Relaxed structures: AlSb/InAs0.75Sb0.25 on InAs0.8125Sb0.1875(110)

Each layer is strained to the substrate's lattice, and an alloy is one quasirandom cell.

Bulk InAs0.75Sb0.25, strained in its (110) plane (12 As, 16 In and 4 Sb atoms), relaxed in r2SCAN+rVV10:
32
Lattice="8.7243 0 0 0 12.338 0 0 0 8.7942" pbc="T T T"
In 0.014 0.007 1.118
As 2.166 4.593 1.146
As 6.558 4.598 1.159
In 0.004 6.116 1.207
In 4.357 6.095 1.191
As 2.162 10.818 1.152
As 6.563 10.816 1.151
In 4.351 12.264 1.201
In 6.545 2.957 3.217
As 0.017 1.51 3.284
As 4.342 1.515 3.281
In 2.174 3.039 3.292
As 0.014 7.738 3.275
As 4.347 7.734 3.276
In 6.555 9.234 3.297
In 2.168 9.255 3.282
As 2.164 4.589 5.448
In 0.09 6.2 5.388
In 4.267 6.177 5.402
As 2.163 10.822 5.44
As 6.562 10.819 5.441
In 4.364 12.289 5.391
In 0 0.029 5.478
Sb 6.555 4.596 5.458
As 0.023 1.509 7.711
Sb 4.348 1.511 7.708
In 2.096 3.16 7.698
Sb 0.015 7.73 7.713
Sb 4.346 7.73 7.712
In 2.181 9.449 7.703
In 6.543 9.422 7.691
In 6.638 3.085 7.795

A superlattice of the two layers (32 Al, 24 As, 32 In and 40 Sb atoms), relaxed in r2SCAN:
128
Lattice="8.7243 0 0 0 12.338 0 0 0 35.0189" pbc="T T T"
Al 0.009 0.151 1.037
Al 4.359 6.206 1.139
Sb 6.571 10.926 1.143
Al 4.358 0.053 1.191
Sb 2.166 4.695 1.151
Sb 6.558 4.702 1.196
Al 0.004 6.236 1.169
Sb 2.156 10.927 1.191
Sb 4.366 1.642 3.33
Sb 8.721 1.634 3.274
Al 2.177 3.163 3.329
Sb 4.366 7.803 3.286
Sb 8.722 7.798 3.325
Al 2.173 9.332 3.322
Al 6.553 9.347 3.299
Al 6.549 3.172 3.363
Al 0.001 0.082 5.455
Al 4.363 0.086 5.493
Sb 2.185 4.724 5.498
Sb 6.541 4.727 5.523
Al 0 6.258 5.501
Al 4.363 6.271 5.48
Sb 2.183 10.881 5.498
Sb 6.542 10.881 5.489
Sb 0.001 1.63 7.641
Sb 4.362 1.633 7.667
Al 2.182 3.176 7.677
Al 6.544 3.172 7.688
Sb 0.001 7.807 7.671
Sb 4.362 7.807 7.663
Al 2.181 9.347 7.683
Al 6.544 9.346 7.678
Al 0.001 0.095 9.828
Al 4.362 0.091 9.84
Al 0.001 6.26 9.842
Al 4.362 6.26 9.837
Sb 2.181 4.717 9.862
Sb 6.544 4.719 9.863
Sb 2.181 10.891 9.861
Sb 6.544 10.89 9.861
Sb 0.001 1.636 12.008
Sb 4.362 1.638 12.009
Al 6.544 3.175 12.041
Sb 0.001 7.812 12.009
Sb 4.362 7.811 12.008
Al 2.181 9.352 12.047
Al 2.181 3.179 12.05
Al 6.544 9.352 12.051
Al 0.001 0.098 14.188
Al 4.362 0.095 14.178
Sb 2.181 4.719 14.241
Sb 6.544 4.722 14.219
Al 0 6.262 14.173
Al 4.362 6.262 14.177
Sb 2.181 10.89 14.238
Sb 6.544 10.891 14.245
Sb 4.364 1.657 16.329
Sb 4.366 7.814 16.337
Sb 8.72 7.812 16.33
Sb 8.722 1.651 16.354
Al 6.544 3.195 16.418
Al 2.18 9.339 16.43
Al 6.544 9.352 16.45
Al 2.181 3.188 16.451
As 2.184 4.529 18.516
As 6.539 4.53 18.475
In 0.001 6.053 18.531
As 2.183 10.684 18.479
As 6.541 10.683 18.517
In 0.007 12.198 18.542
In 4.355 12.204 18.503
In 4.36 6.068 18.552
In 6.543 2.861 20.539
As 4.34 1.404 20.633
As 0.018 7.641 20.641
As 0.018 1.402 20.68
In 2.176 2.945 20.654
As 4.344 7.637 20.684
In 6.549 9.134 20.691
In 2.176 9.169 20.659
As 2.157 4.483 22.821
Sb 6.558 4.484 22.804
In 0.088 6.104 22.759
In 4.266 6.064 22.794
As 2.161 10.735 22.817
As 6.564 10.73 22.824
In 4.365 12.201 22.767
In 8.722 12.284 22.888
As 0.022 1.417 25.119
Sb 4.35 1.415 25.094
In 2.096 3.064 25.077
Sb 0.013 7.628 25.095
Sb 4.347 7.627 25.103
In 2.181 9.35 25.075
In 6.541 9.325 25.068
In 6.639 2.995 25.165
As 2.165 4.501 27.316
As 6.557 4.503 27.33
As 2.163 10.72 27.322
As 6.559 10.72 27.32
In 0.012 12.248 27.318
In 0.003 6.025 27.399
In 4.357 6.004 27.388
In 4.35 12.174 27.394
In 6.545 2.87 29.396
As 0.015 1.415 29.487
As 4.342 1.421 29.485
In 2.173 2.945 29.457
As 0.013 7.638 29.483
As 4.347 7.631 29.485
In 6.553 9.137 29.46
In 2.17 9.155 29.452
As 2.161 4.499 31.607
Sb 6.554 4.499 31.646
In 0.087 6.11 31.615
In 4.266 6.084 31.627
As 2.166 10.733 31.601
As 6.559 10.73 31.593
In 4.364 12.203 31.611
In 0 12.268 31.684
In 2.098 3.077 33.845
In 6.541 9.337 33.828
As 0.031 1.414 33.93
Sb 4.341 7.65 33.941
Sb 0.021 7.653 33.949
In 2.183 9.385 33.865
Sb 4.342 1.415 33.952
In 6.64 2.985 33.982
